Relaxed structures: F-43m AlAs(110) on Fm-3m CaO(100)

3 cells of AlAs(110) on 6 of CaO(100), with [1-1-2] along [011]; the film is strained by +3.6% and −2.3% in the plane and +0.0% along its normal. The learned potential PET-MAD placed the film on the substrate, for up to three pairs of terminations. DFT then relaxed up to 6 Å on each side of the interface, with the rest of the substrate held and the rest of the film rigid, and the same atoms of each slab alone.

The strained slab of F-43m AlAs(110) alone (27 Al and 27 As atoms), relaxed in r2SCAN+rVV10:
54
Lattice="6.7783 0 0 0 10.1675 0 0 0 30.24" pbc="T T F"
As 0.637 0.852 6.91
As 2.896 4.24 6.911
As 5.156 7.629 6.911
Al 2.703 1.901 7.587
Al 4.963 5.29 7.586
Al 0.445 8.679 7.586
Al 6.454 1.642 9.027
Al 1.934 5.031 9.028
Al 4.194 8.42 9.028
As 4.178 0.759 9.133
As 6.436 4.149 9.134
As 1.918 7.537 9.134
As 0.77 0.789 11.098
Al 3.053 1.669 11.135
As 3.028 4.177 11.099
Al 5.312 5.058 11.135
As 5.289 7.566 11.099
Al 0.794 8.448 11.135
As 4.176 0.773 13.115
Al 6.45 1.659 13.115
As 6.436 4.162 13.115
Al 1.931 5.048 13.115
As 1.917 7.551 13.115
Al 4.19 8.437 13.115
As 0.787 0.773 15.118
Al 3.061 1.659 15.118
As 3.047 4.162 15.118
Al 5.32 5.048 15.118
As 5.306 7.551 15.118
Al 0.801 8.437 15.118
As 4.176 0.773 17.121
Al 6.45 1.659 17.121
As 6.436 4.162 17.121
Al 1.931 5.048 17.121
As 1.917 7.551 17.121
Al 4.19 8.437 17.121
As 0.767 0.79 19.14
Al 3.052 1.67 19.102
As 3.027 4.179 19.14
Al 5.311 5.059 19.102
As 5.286 7.568 19.14
Al 0.792 8.449 19.102
As 4.18 0.759 21.104
As 6.439 4.148 21.104
As 1.92 7.537 21.104
Al 6.456 1.643 21.212
Al 1.937 5.032 21.212
Al 4.196 8.421 21.212
Al 2.707 1.901 22.652
Al 4.966 5.29 22.652
Al 0.447 8.679 22.652
As 0.641 0.85 23.33
As 2.9 4.239 23.33
As 5.16 7.629 23.33
